Relaxed surfaces of CuCd2GaTe4 (I-4)

Miller indices refer to the conventional cell with roughly a = 6.3 Å, c = 12.4 Å. A slab's termination, or an adsorbate's site, needn't be the most stable one. Unless it was free, the lattice is the bulk crystal's, which may come from another functional.

A (102) slab (10 Cd, 5 Cu, 5 Ga and 20 Te atoms), relaxed in r2SCAN with the first 8 atoms held:
40
Lattice="6.322 0 0 0 17.7254 0 0 0 23.5122" pbc="T T F"
Te 1.559 0.073 11.621
Ga 3.161 2.177 11.782
Te 1.774 4.433 11.794
Cu 3.161 6.608 11.782
Cd 3.161 11.039 11.782
Te 1.387 13.266 11.824
Cd 3.161 15.471 11.782
Te 1.602 8.66 11.892
Te 1.239 0.015 7.056
Te 1.509 4.62 7.133
Te 1.693 8.889 7.133
Te 1.367 13.132 7.345
Cd 2.672 2.163 7.899
Cd 2.659 15.544 7.922
Ga 2.756 6.719 7.955
Cu 2.659 11.06 7.963
Te 4.701 11.173 9.431
Cu 0.184 17.686 9.4
Cd 0.112 8.969 9.473
Ga 6.292 13.291 9.531
Cd 6.31 4.368 9.565
Te 4.945 15.578 9.573
Te 4.798 1.985 9.676
Te 4.655 6.7 9.679
Te 4.795 6.602 13.806
Te 4.54 2.161 14.03
Ga 6.285 8.765 14.002
Te 4.968 11.074 13.99
Cu 0.13 13.212 14.105
Te 4.8 15.257 14.084
Cd 0.023 17.708 14.055
Cd 0.149 4.261 14.175
Cd 2.716 11.035 15.601
Ga 2.716 15.461 15.601
Cu 2.612 2.071 15.667
Cd 2.723 6.393 15.665
Te 1.277 8.752 16.282
Te 1.426 13.367 16.337
Te 1.601 17.613 16.412
Te 1.51 4.126 16.592

A (110) slab (12 Cd, 6 Cu, 6 Ga and 24 Te atoms), relaxed in r2SCAN:
48
Lattice="8.9406 0 0 0 12.4226 0 0 0 27.7909" pbc="T T F"
Te 2.277 1.719 6.987
Te 6.459 8.115 7.034
Cu 0.849 0.074 7.992
Cd 8.001 6.257 8.04
Te 4.382 4.719 9.129
Ga 2.509 2.832 9.217
Te 4.67 11.151 9.246
Ga 6.501 9.295 9.334
Te 8.867 10.709 9.352
Te 0.216 4.479 9.657
Cd 6.612 3.366 10.008
Cd 2.481 9.723 10.001
Te 2.424 1.522 11.536
Te 6.804 7.743 11.499
Cu 4.377 12.238 11.545
Cd 4.498 6.084 11.615
Cu 8.84 6.154 11.606
Cd 0.082 12.386 11.608
Te 2.08 7.603 11.774
Te 6.53 1.322 11.862
Te 4.307 10.835 13.725
Te 8.781 4.665 13.752
Ga 6.719 2.988 13.908
Cd 2.227 3.105 13.903
Ga 2.222 9.199 13.883
Cd 6.713 9.316 13.887
Te 0.159 10.876 14.038
Te 4.634 4.624 14.066
Te 2.411 7.533 15.929
Te 6.861 1.392 16.017
Cu 4.564 6.027 16.246
Cd 8.858 6.175 16.183
Cd 4.443 12.295 16.176
Cu 0.1 12.366 16.185
Te 2.137 1.531 16.291
Te 6.517 7.733 16.255
Cd 6.46 3.511 17.79
Cd 2.329 9.577 17.783
Te 8.724 10.691 18.134
Te 0.073 4.498 18.439
Ga 2.439 3.084 18.457
Te 4.27 4.94 18.545
Ga 6.432 9.044 18.574
Te 4.559 10.93 18.662
Cd 0.94 0.045 19.751
Cu 8.092 6.285 19.799
Te 2.481 1.904 20.757
Te 6.663 7.931 20.804

A (102) slab (20 Cd, 10 Cu, 10 Ga and 40 Te atoms), relaxed in r2SCAN with the first 32 atoms held:
80
Lattice="6.322 0 0 0 35.4508 0 0 0 25.4566" pbc="T T F"
Te 1.559 0.073 11.621
Te 1.559 17.798 11.621
Ga 3.161 2.177 11.782
Te 1.774 4.433 11.794
Cu 3.161 6.608 11.782
Cd 3.161 11.039 11.782
Te 1.387 13.266 11.824
Cd 3.161 15.471 11.782
Ga 3.161 19.902 11.782
Te 1.774 22.159 11.794
Cu 3.161 24.333 11.782
Cd 3.161 28.765 11.782
Te 1.387 30.991 11.824
Cd 3.161 33.196 11.782
Te 1.602 8.66 11.892
Te 1.602 26.385 11.892
Te 4.72 6.681 13.836
Te 4.72 24.406 13.836
Te 4.548 2.148 14.039
Cd 0 4.353 13.998
Ga 0 8.784 13.998
Te 4.935 11.041 14.009
Cu 0 13.216 13.998
Cd 0 17.647 13.998
Te 4.548 19.874 14.039
Cd 0 22.078 13.998
Ga 0 26.51 13.998
Te 4.935 28.767 14.009
Cu 0 30.941 13.998
Cd 0 35.373 13.998
Te 4.763 15.268 14.107
Te 4.763 32.993 14.107
Te 1.178 17.656 7.041
Te 1.233 0.007 7.057
Te 1.533 4.605 7.121
Te 1.677 8.868 7.144
Te 1.597 26.591 7.17
Te 1.315 13.073 7.318
Te 1.347 30.854 7.328
Cd 2.69 2.132 7.893
Cd 2.632 15.424 7.918
Cu 2.616 28.759 7.949
Cd 2.652 33.244 7.923
Ga 2.758 6.701 7.96
Cu 2.646 11.033 7.969
Cd 3.06 19.084 8.181
Ga 2.195 24.32 8.279
Cd 0.367 22.659 9.323
Te 4.687 11.177 9.431
Cu 0.121 17.786 9.433
Te 4.658 28.935 9.425
Cu 0.187 35.397 9.403
Cd 0.013 4.35 9.55
Cd 0.092 8.955 9.483
Ga 6.287 13.287 9.537
Cd 6.312 26.681 9.482
Ga 6.295 31.009 9.527
Te 4.925 15.599 9.556
Te 4.512 24.452 9.588
Te 4.94 33.303 9.574
Te 4.804 1.984 9.681
Te 4.657 6.682 9.684
Te 5.001 19.99 9.743
Cu 2.567 2.067 15.619
Cd 2.671 11.108 15.62
Ga 2.678 15.605 15.629
Ga 2.661 33.165 15.61
Cd 2.643 6.39 15.692
Cd 2.699 28.678 15.654
Cu 2.975 20.121 16.109
Cd 2.912 23.998 16.065
Te 1.368 13.474 16.24
Te 1.371 31.045 16.249
Te 1.26 8.804 16.301
Te 1.655 17.835 16.343
Te 1.298 26.364 16.316
Te 1.559 35.338 16.383
Te 1.374 4.116 16.454
Te 0.851 21.778 16.686
Te 4.237 21.872 17.461

A (103) slab (6 Cd, 3 Cu, 3 Ga and 12 Te atoms), relaxed in r2SCAN with the first 10 atoms held:
24
Lattice="6.322 0 0 -3.161 11.3361 0 0 0 24.3582" pbc="T T F"
Te 1.774 3.913 10.24
Cu 3.161 6.048 10.654
Te 1.602 8.039 11.162
Cd 3.161 10.393 11.52
Te 4.548 1.233 11.995
Cd 0 3.403 12.386
Te 4.72 5.718 12.682
Ga 0 7.749 13.252
Te -1.387 9.96 13.704
Cu 3.161 0.759 14.118
Te 4.377 2.095 7.464
Cu -0.158 0.658 8.165
Te 4.225 6.444 8.24
Cd -0.514 4.225 8.638
Te -1.481 10.894 9.267
Cd -0.467 8.219 9.376
Ga 3.185 1.699 9.774
Te 1.608 2.79 14.599
Cd 3.169 5.229 15.108
Cd 2.675 9.637 15.289
Te 1.242 7.291 15.52
Ga -0.525 2.683 16.097
Te 4.523 0.474 16.328
Te 4.852 4.677 17.256

A (101) slab (6 Cd, 3 Cu, 3 Ga and 12 Te atoms), relaxed in r2SCAN with the first 12 atoms held:
24
Lattice="6.322 0 0 -3.161 6.9694 0 0 0 30.5807" pbc="T T F"
Te 1.602 6.082 11.573
Cu 3.161 4.102 12.122
Te 1.774 2.044 12.824
Ga 0 6.87 13.531
Te -1.602 4.824 14.046
Cd 0 2.668 14.939
Te 4.548 0.591 15.679
Cd 3.161 5.436 16.348
Te 1.602 3.215 17.208
Cu 3.161 1.235 17.756
Te -1.387 6.146 18.459
Ga 0 4.003 19.165
Te 1.911 5.025 7.193
Te 1.5 0.802 8.288
Ga 2.721 3.06 8.495
Cd 0.038 5.675 9.139
Te 4.69 3.518 10.133
Cd 0.034 1.262 10.652
Te 4.795 1.875 19.704
Cd -2.962 6.749 20.722
Te 1.496 4.625 21.269
Cd 2.824 2.093 21.639
Cu -0.218 5.904 22.429
Te 1.298 0.488 23.245
